Relaxed point defects in MgAl2Ga2ZnTe2Se6 (P2)

Each is one defect in a periodic cell, named by the atoms that it adds and removes. Nearby atoms may have rearranged, and its site needn't be the most stable one. Unless it was free, the lattice is the bulk crystal's, which may come from another functional.

Ga in place of one Zn atom (Al8Ga9Mg4Se24Te8Zn3, charge +1), loosely relaxed in r2SCAN+rVV10:
56
Lattice="0.1695 0 11.544 0.0848 10.963 5.772 -11.431 0 5.7425" pbc="T T T"
Al -2.831 0 2.872
Se -1.43 1.415 4.224
Se -4.345 3.832 4.327
Te -1.501 6.857 4.443
Al -8.589 2.63 5.744
Al -2.796 2.657 5.749
Mg -5.676 0.021 5.767
Mg 0.076 0.019 5.771
Ga -5.654 5.303 5.756
Ga 0.073 5.298 5.784
Te -4.066 6.873 7.067
Se -1.272 3.837 7.187
Se -7.064 3.854 7.208
Se -9.916 1.396 7.292
Se -4.143 1.417 7.289
Se -1.414 9.507 7.279
Zn -2.749 5.227 8.649
Ga -8.512 5.268 8.629
Ga -5.609 8.276 8.613
Se -7.092 1.401 9.96
Se -1.345 1.407 9.989
Se -9.973 3.853 10.039
Se -9.843 9.549 10.023
Se -4.103 9.54 10.031
Se -4.239 3.818 10.078
Te -7.159 6.85 10.207
Te -1.409 6.854 10.232
Mg -5.582 0.02 11.524
Al -8.435 2.632 11.498
Al -2.709 2.638 11.52
Ga -5.557 5.231 11.547
Ga 0.142 5.226 11.529
Mg 0.149 0.012 11.55
Te -9.746 6.862 12.819
Te -3.996 6.859 12.827
Se -9.815 1.427 13.03
Se -6.956 3.831 12.95
Se -1.203 3.822 12.977
Se -7.081 9.508 13.027
Se -1.325 9.517 13.042
Se -4.061 1.411 13.066
Al -8.425 0.02 14.406
Zn -8.424 5.228 14.411
Zn -2.68 5.222 14.419
Ga -11.298 8.239 14.402
Ga -5.533 8.243 14.414
Al -8.425 10.94 14.406
Al -2.67 10.961 14.419
Ga 0.204 8.282 14.462
Se -7.021 1.427 15.77
Se -9.917 3.82 15.841
Se -9.774 9.524 15.797
Se -4.009 9.53 15.8
Te -7.083 6.857 15.979
Te -9.688 6.856 18.595
Se -7.005 9.534 18.802

Al in place of one Se atom (Al9Ga8Mg4Se23Te8Zn4, charge +1), relaxed in r2SCAN+rVV10:
56
Lattice="0.1695 0 11.544 0.0848 10.963 5.772 -11.431 0 5.7425" pbc="T T T"
Al -2.816 0.027 2.83
Se -1.418 1.42 4.203
Se -4.32 3.879 4.282
Te -1.491 6.887 4.43
Al -2.792 2.726 5.637
Mg 0.062 0.035 5.756
Al -8.408 2.382 5.917
Ga 0.019 5.309 5.863
Ga -5.49 5.1 6.141
Te -3.93 7.012 7.003
Se -4.278 1.427 7.133
Se -1.357 3.84 7.211
Se -10.01 1.283 7.298
Se -1.369 9.527 7.278
Al -6.338 3.009 7.406
Ga -5.559 8.309 8.51
Zn -2.743 5.357 8.634
Al -2.834 0.031 8.675
Zn -8.94 5.713 9.089
Se -7.113 1.588 9.783
Se -1.392 1.462 9.925
Se -4.252 3.916 10.039
Se -4.048 9.532 9.97
Se -10.107 3.88 10.075
Te -7.06 6.993 10.217
Te -1.314 6.816 10.266
Mg -5.692 10.789 11.434
Mg 0.109 0.007 11.459
Mg -5.617 0.151 11.482
Al -2.718 2.697 11.487
Al -8.479 2.768 11.452
Ga -5.564 5.321 11.553
Se -9.787 1.449 12.949
Se -6.942 3.854 12.905
Te -9.726 6.803 12.904
Te -3.981 6.911 12.852
Se -4.053 1.458 13.033
Se -1.204 3.835 12.953
Se -1.432 9.596 13.005
Se -7.083 9.458 13.141
Zn -2.657 5.245 14.405
Ga -11.262 8.267 14.432
Ga 0.142 8.296 14.361
Al -8.488 10.911 14.404
Zn -8.36 5.177 14.529
Ga -5.566 8.128 14.545
Se -7.015 1.296 15.681
Se -4.069 9.594 15.825
Se -9.734 9.503 15.878
Se -9.719 3.729 16.019
Te -6.972 6.653 16.171
Ga -11.175 5.183 17.299
Te -9.669 6.918 18.563
Se -6.993 9.547 18.68
Al -8.353 10.946 20.072
Se -9.731 9.556 21.465

Al in place of one Se atom (Al9Ga8Mg4Se23Te8Zn4, charge +3), loosely relaxed in r2SCAN+rVV10:
56
Lattice="0.1695 0 11.544 0.0848 10.963 5.772 -11.431 0 5.7425" pbc="T T T"
Al -2.846 0.022 2.848
Se -1.411 1.396 4.198
Se -4.346 3.805 4.346
Te -1.502 6.881 4.45
Al -2.733 2.707 5.661
Mg 0.069 0.018 5.764
Ga 0.038 5.312 5.838
Ga -5.63 4.941 6.132
Te -4.071 6.88 6.965
Se -4.176 1.368 7.204
Se -1.294 3.827 7.222
Se -9.936 1.469 7.258
Se -1.423 9.508 7.29
Al -5.633 3.147 8.188
Zn -2.613 5.437 8.542
Ga -5.586 8.287 8.513
Zn -8.942 5.643 9.004
Se -7.059 1.604 9.762
Se -1.39 1.426 9.954
Se -10.117 3.856 10.049
Se -4.2 4.025 10.037
Se -4.11 9.542 9.975
Te -7.135 6.994 10.181
Te -1.388 6.944 10.257
Al -8.48 2.802 11.435
Mg -5.595 0.102 11.496
Al -2.722 2.622 11.512
Mg -5.698 10.819 11.476
Ga 0.113 5.273 11.561
Ga -5.656 5.403 11.577
Te -9.739 6.883 12.826
Se -9.743 1.435 12.921
Se -6.945 3.862 12.902
Te -3.995 6.901 12.86
Se -1.265 3.852 12.95
Se -1.385 9.549 13.024
Se -4.097 1.465 13.054
Se -7.068 9.42 13.12
Al -8.431 10.94 14.308
Zn -8.413 5.246 14.404
Ga -11.252 8.295 14.414
Ga 0.176 8.282 14.406
Zn -2.714 5.246 14.456
Al -2.696 10.895 14.492
Ga -5.571 8.076 14.58
Se -6.995 1.413 15.689
Se -10.06 3.866 15.712
Se -9.705 9.588 15.799
Se -4.072 9.53 15.854
Te -7.057 6.573 16.182
Al -8.806 2.28 16.852
Mg 0.157 10.945 17.307
Te -9.693 6.911 18.531
Se -7.007 9.526 18.671
Al -8.324 10.943 20.052
Se -9.708 9.617 21.496

Al in place of one Se atom (Al9Ga8Mg4Se23Te8Zn4, charge +5), loosely relaxed in r2SCAN+rVV10:
56
Lattice="0.1695 0 11.544 0.0848 10.963 5.772 -11.431 0 5.7425" pbc="T T T"
Al -2.933 0.02 2.837
Se -1.477 1.386 4.179
Se -4.367 3.845 4.279
Mg -5.613 0.017 5.731
Al -2.832 2.642 5.703
Ga 0.05 5.08 5.672
Ga -5.682 5.308 5.717
Te -4.013 6.896 6.908
Se -1.327 3.836 7.166
Se -7.014 3.859 7.156
Se -1.489 9.562 7.176
Se -4.129 1.37 7.274
Se -9.85 1.53 7.277
Ga -5.523 8.354 8.447
Zn -8.585 5.002 8.611
Zn -2.805 5.288 8.6
Al -8.608 0.052 8.656
Ga -0.018 8.437 8.715
Se -7.065 1.373 9.92
Se -1.428 1.515 9.929
Se -4.412 3.915 9.932
Te -7.108 6.798 9.95
Se -4.117 9.505 9.99
Se -9.987 3.654 10.085
Te -1.49 6.921 10.228
Al -8.785 8.402 11.243
Al -2.941 2.679 11.367
Ga 0.001 5.199 11.418
Mg -11.333 0.11 11.536
Al -8.379 2.628 11.494
Ga -5.551 5.292 11.557
Mg -0.357 0.718 12.061
Se -1.346 3.749 12.832
Te -4.012 6.96 12.789
Se -6.928 3.889 12.939
Te -9.991 6.773 12.916
Se -7.25 9.545 12.879
Se -4.173 1.386 12.981
Se -9.761 1.505 13.12
Se -0.916 9.59 13.368
Al -7.942 0.414 14.062
Zn -2.883 5.093 14.235
Zn -8.345 5.206 14.438
Ga -5.641 8.118 14.423
Al -2.636 10.934 14.391
Te -0.833 6.663 15.379
Se -4.04 9.442 15.665
Se -6.921 1.501 15.816
Se -9.95 3.875 15.794
Se -9.804 9.551 15.805
Te -7.231 6.884 16.063
Al -8.393 2.755 17.243
Mg -5.486 10.875 17.175
Se -7.108 9.472 18.717
Te -10.205 6.664 19.135
Ga -10.667 8.975 20.854

Al in place of one Se atom (Al9Ga8Mg4Se23Te8Zn4, charge -1), loosely relaxed in r2SCAN+rVV10:
56
Lattice="0.1695 0 11.544 0.0848 10.963 5.772 -11.431 0 5.7425" pbc="T T T"
Al -2.818 0.021 2.857
Se -1.397 1.412 4.211
Se -4.23 3.852 4.249
Te -1.49 6.881 4.443
Al -2.779 2.68 5.699
Mg 0.074 0.014 5.765
Al -8.481 2.476 5.8
Ga 0.038 5.299 5.863
Ga -5.517 5.071 5.991
Te -3.964 6.98 7.025
Se -10.005 1.246 7.229
Se -4.199 1.449 7.221
Se -1.344 3.854 7.237
Se -1.385 9.508 7.307
Al -7.09 3.808 7.431
Al -2.809 0.028 8.609
Ga -5.584 8.239 8.597
Zn -2.763 5.338 8.652
Zn -8.382 5.233 8.881
Se -1.39 1.425 9.95
Se -7.158 1.53 9.856
Se -4.076 9.563 9.999
Se -10.083 3.913 10.138
Se -4.259 3.92 10.076
Te -1.321 6.818 10.287
Te -7.154 7.07 10.327
Mg -5.635 0.11 11.468
Al -8.508 2.733 11.474
Al -2.719 2.7 11.486
Ga -5.601 5.368 11.536
Mg -5.63 10.926 11.501
Se -1.174 3.817 12.933
Se -6.951 3.862 12.904
Te -9.74 6.843 12.892
Te -3.972 6.894 12.863
Se -9.795 1.405 12.996
Se -4.044 1.426 13.018
Se -1.362 9.546 13.022
Se -7.066 9.517 13.119
Zn -2.603 5.233 14.391
Ga 0.211 8.211 14.361
Al -8.486 10.936 14.407
Zn -8.373 5.2 14.49
Ga -5.553 8.179 14.501
Ga -11.267 8.253 14.454
Se -7.022 1.3 15.672
Se -4.039 9.593 15.802
Se -9.837 3.742 15.869
Se -9.732 9.503 15.866
Te -6.969 6.708 16.089
Mg 0.18 10.912 17.231
Ga -11.138 5.199 17.297
Te -9.604 6.784 18.667
Se -6.967 9.506 18.713
Al -8.33 10.907 20.088
Se -9.715 9.526 21.477

Al in place of one Se atom (Al9Ga8Mg4Se23Te8Zn4, charge -3), relaxed in r2SCAN+rVV10:
56
Lattice="0.1695 0 11.544 0.0848 10.963 5.772 -11.431 0 5.7425" pbc="T T T"
Se -1.44 1.366 4.248
Se -4.337 3.835 4.34
Al -2.807 2.642 5.743
Ga 0.021 5.298 5.726
Mg -5.734 0.048 5.77
Mg 0.086 0.013 5.849
Al -8.527 2.672 5.789
Ga -5.699 5.278 5.765
Se -1.276 3.808 7.162
Te -4.19 6.812 7.203
Se -4.09 1.341 7.269
Se -7.086 3.949 7.252
Se -9.898 1.512 7.383
Se -1.497 9.46 7.361
Zn -8.62 5.446 8.617
Ga -5.849 8.353 8.564
Al -8.525 0.047 8.678
Zn -2.776 5.082 8.668
Ga 0.052 8.194 8.723
Al -2.802 10.912 8.724
Se -7.135 1.502 9.968
Se -4.233 9.518 10.028
Se -1.113 1.145 10.087
Se -3.967 3.495 10.05
Se -9.987 3.921 10.058
Te -1.486 6.761 10.239
Te -7.703 7.437 10.154
Al -9.545 9.396 10.203
Ga -5.756 5.318 10.925
Mg -5.446 0.24 11.419
Al -2.466 2.509 11.515
Al -8.48 2.748 11.539
Ga 0.169 5.209 11.523
Mg -11.164 10.744 11.756
Te -4.117 6.797 12.762
Se -6.963 3.932 12.878
Te -9.834 6.797 12.915
Se -9.806 1.454 13.02
Se -1.143 3.819 13.011
Se -1.318 9.463 13.014
Se -3.944 1.445 13.092
Se -7.073 9.564 13.12
Zn -2.739 5.255 14.343
Al -8.36 0.023 14.396
Zn -8.409 5.142 14.414
Ga -5.474 8.204 14.414
Al -2.554 10.916 14.413
Se -6.923 1.57 15.787
Se -9.82 9.556 15.778
Se -3.982 9.583 15.798
Se -9.906 3.759 15.854
Te -1.378 6.814 15.917
Te -7.097 6.858 15.972
Te -9.779 6.881 18.465
Se -6.882 9.753 18.577
Ga -11.069 8.382 20.284

Al in place of one Se atom (Al9Ga8Mg4Se23Te8Zn4, charge +2, atomic moments summing to 0.4 μB), relaxed in r2SCAN+rVV10:
56
Lattice="0.1695 0 11.544 0.0848 10.963 5.772 -11.431 0 5.7425" pbc="T T T"
Al -2.826 0.022 2.809
Se -1.416 1.393 4.191
Se -4.327 3.825 4.258
Te -1.499 6.879 4.429
Al -2.775 2.698 5.629
Mg 0.075 0.034 5.774
Ga 0.014 5.301 5.847
Al -8.356 2.493 5.919
Ga -5.536 5.077 5.998
Te -4.006 6.943 6.991
Se -4.24 1.375 7.146
Se -1.351 3.821 7.197
Se -1.364 9.55 7.246
Se -9.917 1.383 7.336
Al -6.078 3.021 7.78
Ga -5.601 8.299 8.51
Zn -2.723 5.344 8.593
Zn -8.951 5.675 9.056
Se -7.102 1.547 9.818
Se -1.391 1.472 9.913
Se -4.342 3.925 9.934
Se -4.048 9.502 9.94
Se -10.114 3.858 10.07
Te -1.349 6.825 10.24
Te -7.117 7.007 10.213
Al -2.773 2.665 11.435
Mg -5.669 10.744 11.441
Mg -5.602 0.09 11.502
Mg 0.146 0.098 11.505
Al -8.493 2.774 11.47
Ga -5.619 5.347 11.529
Te -3.981 6.893 12.818
Se -1.268 3.832 12.893
Se -6.944 3.864 12.904
Te -9.74 6.816 12.871
Se -9.783 1.463 12.981
Se -4.082 1.464 13.021
Se -1.409 9.566 13.006
Se -7.083 9.429 13.135
Al -8.427 0.038 14.37
Zn -2.662 5.248 14.398
Ga -11.28 8.27 14.406
Ga 0.166 8.325 14.407
Al -8.473 10.89 14.398
Zn -8.388 5.204 14.48
Ga -5.551 8.106 14.526
Al -2.71 10.95 14.461
Se -6.948 1.358 15.748
Se -4.059 9.557 15.821
Se -9.748 9.504 15.856
Se -9.696 3.764 16.037
Te -7.021 6.671 16.154
Ga -11.21 5.206 17.289
Te -9.699 6.923 18.569
Se -7.029 9.575 18.721
Se -9.719 9.603 21.523

Al in place of one Se atom (Al9Ga8Mg4Se23Te8Zn4, charge +4, atomic moments summing to 0.5 μB), loosely relaxed in r2SCAN+rVV10:
56
Lattice="0.1695 0 11.544 0.0848 10.963 5.772 -11.431 0 5.7425" pbc="T T T"
Al -2.956 0.001 2.855
Se -1.503 1.455 4.116
Se -4.371 3.859 4.271
Mg -5.604 0.136 5.687
Mg 0.016 0.158 5.714
Al -2.811 2.704 5.692
Ga -5.679 5.311 5.734
Te -3.983 6.894 6.91
Se -7.034 3.837 7.128
Se -1.274 3.899 7.123
Se -1.47 9.626 7.182
Se -9.784 1.454 7.264
Se -4.159 1.497 7.265
Ga -5.521 8.288 8.488
Al -2.795 0.018 8.573
Zn -8.577 4.993 8.62
Zn -2.778 5.276 8.595
Al -8.554 0.046 8.718
Ga 0.016 8.445 8.666
Se -1.396 1.453 9.905
Se -4.399 3.901 9.931
Se -7.056 1.383 9.998
Te -7.053 6.731 10.018
Se -4.125 9.504 10.025
Se -9.941 3.657 10.142
Te -1.445 6.897 10.183
Al -2.946 2.622 11.308
Al -8.457 8.617 11.318
Ga -11.325 5.181 11.374
Ga 0.059 5.191 11.401
Al -8.406 2.533 11.616
Ga -5.554 5.209 11.616
Mg -0.463 0.939 12.241
Se -1.334 3.71 12.758
Te -9.894 6.891 12.844
Te -3.987 6.885 12.808
Se -4.162 1.384 12.98
Se -6.935 3.827 13.02
Se -1.293 9.58 13.015
Se -9.829 1.344 13.143
Se -7.001 9.607 13.059
Zn -2.765 5.105 14.297
Zn -8.352 5.241 14.414
Ga -5.505 8.122 14.506
Te -0.776 6.745 15.311
Se -7.09 1.333 15.701
Se -9.926 3.856 15.766
Se -3.997 9.51 15.755
Se -9.819 9.564 15.819
Te -7.19 6.882 16.049
Al -8.372 2.687 17.199
Mg -5.57 10.845 17.303
Se -7.118 9.376 18.804
Te -10.212 6.656 19.114
Ga -10.772 9.36 20.238
Al -8.399 10.789 20.256

Al in place of one Te atom (Al9Ga8Mg4Se24Te7Zn4, charge +1), relaxed in r2SCAN+rVV10:
56
Lattice="0.1695 0 11.544 0.0848 10.963 5.772 -11.431 0 5.7425" pbc="T T T"
Al -2.861 0.011 2.88
Se -1.456 1.45 4.192
Se -4.319 3.904 4.288
Al -8.603 2.562 5.749
Al -2.836 2.668 5.728
Ga 0.066 5.301 5.711
Mg -0.066 0.091 5.845
Ga -5.65 5.246 5.811
Te -4.035 6.859 7
Se -1.308 3.867 7.139
Se -7.041 3.76 7.157
Se -9.923 1.32 7.347
Se -4.173 1.422 7.293
Se -1.467 9.524 7.251
Zn -2.806 5.181 8.639
Ga -0.057 8.135 8.627
Ga -5.593 8.214 8.599
Al -2.782 0.008 8.673
Zn -8.19 4.878 8.926
Se -7.14 1.365 10.033
Se -1.375 1.43 9.996
Se -4.134 9.529 10.019
Se -10.006 3.769 10.071
Se -4.282 3.834 10.137
Se -9.8 9.585 10.066
Te -1.503 6.782 10.246
Te -7.207 6.879 10.184
Mg 0.123 0.011 11.527
Mg -5.564 0.072 11.601
Al -8.504 2.61 11.56
Al -2.643 2.741 11.553
Ga -5.615 5.283 11.575
Mg -5.613 10.935 11.585
Se -1.09 3.964 12.914
Te -9.797 6.832 12.87
Se -6.984 3.826 12.967
Te -4.107 6.886 12.956
Se -9.831 1.369 13.081
Se -4.023 1.487 13.086
Se -7.141 9.465 13.109
Se -1.368 9.541 13.072
Zn -8.541 5.106 14.416
Zn -2.564 5.273 14.404
Al -8.394 0.021 14.466
Al -8.439 10.89 14.495
Ga -5.618 8.278 14.559
Te -1.025 6.942 15.711
Se -6.967 1.418 15.789
Se -9.958 3.695 15.836
Se -9.948 9.418 15.905
Se -4.044 9.552 15.873
Te -7.246 6.766 16.105
Ga -10.985 5.45 17.242
Al -9.558 7.55 17.739
Se -7.027 9.504 18.802
Ga -10.809 8.382 19.834

Al in place of one Te atom (Al9Ga8Mg4Se24Te7Zn4, charge +3), loosely relaxed in r2SCAN+rVV10:
56
Lattice="0.1695 0 11.544 0.0848 10.963 5.772 -11.431 0 5.7425" pbc="T T T"
Se -1.514 1.483 4.18
Se -4.376 3.892 4.309
Ga 0.057 5.303 5.71
Mg -0.076 0.208 5.838
Al -8.576 2.552 5.809
Al -2.86 2.69 5.756
Ga -5.646 5.247 5.859
Te -4.007 6.876 7.011
Se -7.018 3.757 7.191
Se -1.311 3.895 7.165
Se -9.96 1.327 7.311
Se -4.146 1.392 7.313
Se -1.428 9.485 7.335
Ga -5.568 8.136 8.649
Al -8.473 0.036 8.677
Zn -2.799 5.212 8.676
Ga 0.062 8.165 8.687
Al -2.802 10.939 8.677
Zn -8.205 4.834 8.955
Se -7.117 1.442 10.04
Se -1.388 1.373 10.024
Se -4.15 9.492 10.047
Se -10.018 3.749 10.112
Se -4.283 3.844 10.127
Te -7.219 6.852 10.189
Te -1.454 6.87 10.372
Ga -0.178 4.862 11.233
Mg -5.546 0.04 11.47
Al -2.799 2.562 11.544
Al -8.49 2.638 11.609
Ga -5.622 5.266 11.594
Mg -5.605 10.952 11.585
Te -9.791 6.885 12.834
Te -4.106 6.879 12.938
Se -1.247 3.729 12.995
Se -6.973 3.845 13.032
Se -1.313 9.516 12.97
Se -9.845 1.415 13.122
Se -4.144 1.381 13.119
Se -7.137 9.499 13.098
Zn -8.526 5.22 14.363
Zn -2.67 5.266 14.441
Al -2.644 10.914 14.398
Al -8.457 0.062 14.514
Ga -5.595 8.316 14.518
Te -0.991 6.897 15.606
Se -6.988 1.434 15.792
Se -3.98 9.502 15.844
Se -9.877 3.766 15.852
Se -9.864 9.607 15.893
Te -7.223 6.81 16.108
Mg 0.216 10.872 17.278
Al -8.897 8.254 17.796
Se -7.018 9.563 18.821
Ga -10.808 8.279 19.683
Se -9.66 9.486 21.511

Al in place of one Te atom (Al9Ga8Mg4Se24Te7Zn4, charge +5), loosely relaxed in r2SCAN+rVV10:
56
Lattice="0.1695 0 11.544 0.0848 10.963 5.772 -11.431 0 5.7425" pbc="T T T"
Mg -0.041 0.055 0.083
Se -1.464 1.423 4.22
Se -4.397 3.798 4.319
Te -1.473 6.701 4.374
Mg -5.698 0.015 5.764
Al -8.556 2.589 5.759
Al -2.832 2.649 5.762
Mg -0.066 0.146 5.895
Ga -5.531 5.189 5.921
Te -3.965 6.893 7.035
Se -7.021 3.774 7.175
Se -1.311 3.823 7.231
Se -9.924 1.446 7.341
Se -4.219 1.444 7.302
Se -1.406 9.49 7.326
Al -8.424 0.09 8.583
Ga 0.037 8.061 8.607
Al -2.841 0.059 8.656
Zn -2.796 5.18 8.698
Ga -5.493 8.034 8.745
Al -2.775 10.927 8.693
Zn -8.202 4.831 8.952
Se -7.095 1.396 10.046
Se -1.4 1.389 10.032
Se -10.034 3.738 10.083
Se -4.294 3.815 10.127
Se -9.87 9.5 10.079
Se -4.128 9.494 10.068
Te -7.254 6.85 10.205
Te -1.431 6.873 10.368
Ga -0.175 4.853 11.229
Mg -5.471 0.099 11.519
Al -8.499 2.615 11.567
Al -2.796 2.58 11.567
Ga -11.328 5.199 11.558
Ga -5.646 5.239 11.567
Te -4.045 6.847 12.826
Te -9.748 6.885 12.772
Se -1.22 3.728 13.015
Se -6.974 3.798 13.003
Se -7.135 9.494 13.027
Se -1.437 9.517 13.038
Se -9.902 1.445 13.106
Se -4.112 1.412 13.179
Zn -8.586 5.141 14.263
Zn -2.781 5.16 14.364
Ga -5.482 8.353 14.356
Al -8.57 0.081 14.478
Ga -0.133 8.598 14.761
Se -7.038 1.392 15.736
Se -9.888 3.765 15.819
Se -3.998 9.509 15.839
Se -9.853 9.624 15.805
Te -6.998 6.679 15.884
Al -8.11 8.623 17.039
Se -6.988 9.571 18.867

Al in place of one Te atom (Al9Ga8Mg4Se24Te7Zn4, charge -1), loosely relaxed in r2SCAN+rVV10:
56
Lattice="0.1695 0 11.544 0.0848 10.963 5.772 -11.431 0 5.7425" pbc="T T T"
Al -2.85 0.033 2.872
Se -1.441 1.468 4.187
Se -4.305 3.888 4.297
Al -8.54 2.645 5.739
Al -2.805 2.683 5.733
Mg 0.012 0.077 5.786
Ga -5.699 5.213 5.802
Te -4.085 6.857 7.005
Se -1.28 3.883 7.135
Se -6.959 3.71 7.206
Se -9.907 1.422 7.296
Se -4.145 1.435 7.286
Se -1.438 9.556 7.261
Zn -8.397 5.339 8.499
Zn -2.764 5.243 8.619
Al -8.565 0.002 8.685
Al -2.781 0.008 8.656
Ga -5.594 8.222 8.663
Ga 0.034 8.229 8.676
Se -7.121 1.388 10.016
Se -1.393 1.432 9.997
Se -4.097 9.565 10.034
Se -9.905 3.891 10.054
Se -4.265 3.87 10.106
Te -1.48 6.826 10.229
Te -7.116 6.859 10.256
Ga -11.317 5.307 11.436
Mg 0.142 0.068 11.544
Al -8.468 2.684 11.519
Al -2.707 2.719 11.532
Mg -5.623 0.036 11.599
Ga -5.563 5.303 11.594
Mg -5.605 10.96 11.582
Se -1.185 3.915 12.904
Te -9.784 6.862 12.869
Se -9.794 1.395 13.035
Se -6.96 3.855 12.983
Te -4.073 6.901 12.995
Se -1.376 9.583 13.03
Se -4.064 1.456 13.066
Se -7.122 9.518 13.111
Zn -8.519 5.157 14.433
Zn -2.572 5.267 14.439
Al -8.411 0.02 14.455
Ga -5.666 8.244 14.575
Se -6.972 1.411 15.774
Se -9.94 3.711 15.82
Te -1.084 6.938 15.776
Se -9.863 9.537 15.818
Se -4.067 9.567 15.849
Te -7.286 6.781 16.161
Ga -11.082 5.406 17.28
Al -9.482 6.774 18.571
Se -7.021 9.491 18.848
Ga -10.901 8.37 19.822
Se -9.691 9.622 21.592

Al in place of one Te atom (Al9Ga8Mg4Se24Te7Zn4, charge +2, atomic moments summing to 0.5 μB), loosely relaxed in r2SCAN+rVV10:
56
Lattice="0.1695 0 11.544 0.0848 10.963 5.772 -11.431 0 5.7425" pbc="T T T"
Se -1.49 1.454 4.177
Se -4.362 3.875 4.297
Al -8.591 2.556 5.747
Al -2.849 2.668 5.735
Ga 0.067 5.298 5.719
Mg -0.073 0.157 5.84
Ga -5.638 5.226 5.846
Te -4.011 6.851 7.013
Se -1.313 3.877 7.146
Se -7.026 3.732 7.168
Se -9.933 1.325 7.318
Se -4.163 1.391 7.293
Se -1.443 9.502 7.283
Ga -5.615 8.149 8.592
Al -2.795 10.955 8.643
Zn -2.746 5.21 8.696
Ga 0.003 8.157 8.66
Zn -8.202 4.839 8.925
Se -7.124 1.401 10.038
Se -1.364 1.412 9.995
Se -9.832 9.519 10.016
Se -4.183 9.51 9.984
Se -10.02 3.753 10.088
Se -4.268 3.848 10.12
Te -7.23 6.852 10.18
Te -1.456 6.853 10.328
Mg -5.57 0.037 11.541
Al -2.682 2.691 11.537
Al -8.5 2.619 11.58
Ga -5.621 5.266 11.571
Mg -5.618 10.935 11.57
Te -9.784 6.845 12.865
Te -4.112 6.873 12.943
Se -6.983 3.83 12.99
Se -1.155 3.895 12.959
Se -1.355 9.53 13.014
Se -9.857 1.411 13.111
Se -4.065 1.44 13.067
Se -7.142 9.476 13.097
Zn -8.546 5.124 14.407
Zn -2.634 5.237 14.414
Al -2.673 10.95 14.435
Al -8.457 0.02 14.468
Ga -5.605 8.297 14.529
Al -8.407 10.95 14.463
Te -1.047 6.906 15.679
Se -6.993 1.395 15.759
Se -9.949 3.767 15.889
Se -9.897 9.526 15.896
Se -4.016 9.521 15.861
Te -7.217 6.763 16.092
Ga -11.1 5.383 17.339
Mg 0.207 10.935 17.29
Al -9.143 7.948 17.783
Se -7.11 9.464 18.763
Ga -10.883 8.322 19.795

Al in place of one Te atom (Al9Ga8Mg4Se24Te7Zn4, charge +4, atomic moments summing to 0.4 μB), loosely relaxed in r2SCAN+rVV10:
56
Lattice="0.1695 0 11.544 0.0848 10.963 5.772 -11.431 0 5.7425" pbc="T T T"
Mg -0.039 0.063 0.092
Se -1.463 1.407 4.234
Se -4.374 3.791 4.331
Te -1.484 6.708 4.377
Al -8.564 2.586 5.779
Al -2.828 2.632 5.775
Ga 0.085 5.207 5.822
Mg -0.045 0.106 5.883
Ga -5.564 5.195 5.887
Te -4.011 6.876 7.061
Se -7.022 3.772 7.18
Se -1.317 3.819 7.241
Se -4.222 1.427 7.309
Se -1.438 9.495 7.297
Se -9.911 1.423 7.352
Al -8.448 0.032 8.637
Ga 0.026 8.096 8.602
Al -2.855 0.032 8.667
Zn -2.812 5.18 8.702
Ga -5.537 8.083 8.741
Al -2.783 10.931 8.688
Zn -8.204 4.835 8.956
Se -7.115 1.434 10.042
Se -1.407 1.377 10.028
Se -10.051 3.752 10.088
Se -4.294 3.798 10.126
Se -9.871 9.505 10.096
Se -4.11 9.49 10.078
Te -7.242 6.833 10.224
Te -1.442 6.872 10.351
Ga -0.164 4.869 11.208
Mg -5.522 0.078 11.531
Al -8.515 2.621 11.565
Al -2.791 2.576 11.565
Ga -5.629 5.231 11.576
Mg -5.619 10.952 11.552
Te -4.032 6.845 12.826
Te -9.765 6.871 12.785
Se -1.212 3.739 12.997
Se -6.981 3.79 12.992
Se -7.133 9.471 13.041
Se -1.435 9.507 13.048
Se -9.889 1.414 13.105
Se -4.116 1.411 13.163
Zn -8.557 5.145 14.28
Zn -2.778 5.159 14.359
Ga -5.528 8.272 14.409
Al -8.534 0.061 14.486
Ga -0.12 8.598 14.767
Se -7.037 1.395 15.767
Se -9.887 3.751 15.814
Se -4.018 9.496 15.842
Se -9.927 9.604 15.778
Te -7.047 6.641 15.92
Al -7.757 9.015 16.702
Se -6.966 9.57 18.939

Al in place of one Zn atom (Al9Ga8Mg4Se24Te8Zn3, charge +1), loosely relaxed in r2SCAN+rVV10:
56
Lattice="0.1695 0 11.544 0.0848 10.963 5.772 -11.431 0 5.7425" pbc="T T T"
Se -1.432 1.414 4.224
Se -4.345 3.834 4.326
Te -1.503 6.86 4.442
Al -8.594 2.625 5.736
Al -2.797 2.656 5.748
Mg -5.677 0.019 5.767
Mg 0.076 0.021 5.771
Ga -5.648 5.311 5.753
Ga 0.065 5.304 5.789
Te -4.06 6.876 7.066
Se -1.273 3.836 7.188
Se -7.078 3.862 7.199
Se -9.917 1.399 7.292
Se -4.144 1.416 7.288
Se -1.413 9.507 7.282
Al -8.511 5.229 8.628
Ga -5.613 8.276 8.608
Al -2.748 10.961 8.646
Zn -2.748 5.228 8.653
Se -7.091 1.402 9.962
Se -1.345 1.406 9.989
Se -4.107 9.536 10.028
Se -9.842 9.55 10.028
Se -4.238 3.82 10.08
Se -9.956 3.864 10.05
Te -7.161 6.837 10.191
Te -1.408 6.857 10.232
Mg -5.579 0.019 11.524
Al -8.428 2.628 11.508
Al -2.709 2.639 11.52
Ga -5.559 5.233 11.547
Ga 0.143 5.229 11.526
Mg 0.147 0.013 11.552
Te -9.745 6.864 12.818
Te -3.997 6.861 12.825
Se -9.815 1.428 13.033
Se -6.95 3.831 12.957
Se -1.203 3.825 12.976
Se -7.086 9.51 13.025
Se -1.322 9.517 13.042
Se -4.06 1.41 13.065
Al -8.425 0.018 14.406
Zn -8.424 5.23 14.411
Zn -2.681 5.224 14.416
Ga -11.293 8.242 14.404
Ga -5.537 8.244 14.41
Al -8.426 10.942 14.407
Al -2.669 10.96 14.418
Ga 0.206 8.286 14.465
Se -7.02 1.425 15.768
Se -9.92 3.82 15.836
Se -9.77 9.527 15.799
Se -4.011 9.529 15.797
Te -7.083 6.859 15.979
Te -9.689 6.843 18.614
Se -7.007 9.536 18.799
